Relaxed surfaces of MnSiO3 (C2/c)

Miller indices refer to the conventional cell with roughly a = 9.8 Å, b = 9.2 Å, c = 5.1 Å, beta = 103.0°. A slab's termination, or an adsorbate's site, needn't be the most stable one. Unless it was free, the lattice is the bulk crystal's, which may come from another functional.

A (11-2) slab (20 Mn, 60 O and 20 Si atoms), relaxed in r2SCAN+U with the first 38 atoms held:
100
Lattice="6.7809 0 0 -0.3609 13.323 0 0 0 26.5727" pbc="T T F"
Mn 6.095 13.291 10.978
O 0.926 9.811 11.232
Si 2.776 12.586 11.165
O 4.232 0.456 11.265
O 1.326 2.932 11.322
Mn 0.48 5.653 11.379
Si 4.04 4.851 11.606
O 4.572 3.341 11.722
O 5.178 6.002 11.723
O 5.441 8.936 12.28
O 6.047 11.597 12.281
Si -0.202 10.086 12.397
Mn 3.358 9.285 12.624
O 6.747 1.159 12.738
O 2.512 12.006 12.681
Si 1.061 2.351 12.838
O 2.911 5.127 12.77
Mn 4.523 1.647 13.025
O 0.91 6.734 13.064
O 2.463 1.946 13.509
Mn 5.63 7.033 13.548
Si 2.311 6.328 13.735
O 0.461 3.553 13.802
O 3.406 7.521 13.835
O 0.5 9.997 13.891
Mn 6.435 12.718 13.949
Si 3.214 11.917 14.175
O 3.746 10.406 14.292
O 4.352 13.067 14.293
O 4.975 2.678 14.849
O 5.581 5.339 14.851
Si 6.113 3.829 14.967
Mn 2.893 3.027 15.193
O 2.047 5.748 15.251
O 5.921 8.224 15.307
O 2.085 12.192 15.34
Si 0.235 9.417 15.408
Mn 3.697 8.712 15.594
O -0.049 10.621 6.87
O 6.199 7.955 7.195
Mn 1.644 11.493 7.334
Mn 4.179 7.71 7.53
O 1.253 0.102 7.677
O 3.519 11.115 7.72
Si -0.228 9.394 7.848
O 2.639 6.322 7.897
Mn 5.922 0.409 8.049
O 4.182 3.931 8.189
Mn 0.403 6.267 8.334
O 3.865 0.708 8.406
Si 2.297 0.728 8.73
Si 3.703 5.336 8.717
O 1.212 9.3 8.7
O 4.98 6.393 8.866
O 1.993 2.318 8.983
O 5.231 9.584 8.952
Si 4.389 11.085 9.055
O 5.58 12.152 9.275
O 0.401 4.512 9.516
O 6.322 1.87 9.592
Mn 4.301 2.538 9.678
Si 0.733 2.97 9.804
O 0.484 7.377 10.184
Si 1.474 8.67 10.206
O 1.562 13.211 10.222
O 3.148 5.142 10.265
O 3.398 11.256 10.381
Mn 5.014 7.781 10.472
O 2.987 8.391 10.678
O 0.385 0.289 15.895
Mn 5.139 0.899 16.101
O 6.395 10.747 16.191
O 0.225 3.538 16.308
Si 1.898 0.01 16.367
O 2.889 1.303 16.388
O 1.449 8.792 16.35
Si 2.639 5.71 16.769
Mn 5.853 6.142 16.894
O 3.831 6.81 16.981
O 2.972 4.168 17.057
O 4.213 9.851 17.298
Si 5.403 10.918 17.518
O 1.379 6.363 17.59
O 4.561 12.419 17.62
O 5.173 2.287 17.707
Si 1.075 7.952 17.842
Si 6.45 3.344 17.855
O 1.8 12.703 17.873
Mn 2.969 2.413 18.238
O 6.288 7.972 18.167
O 5.971 4.749 18.383
Mn 4.231 8.272 18.524
O 0.733 2.358 18.676
Si 3.24 12.609 18.725
O 2.12 8.579 18.896
O 6.274 10.888 18.853
Mn 5.974 0.971 19.043
Mn 1.368 10.511 19.239
O 3.954 0.725 19.378
O 3.06 11.382 19.702
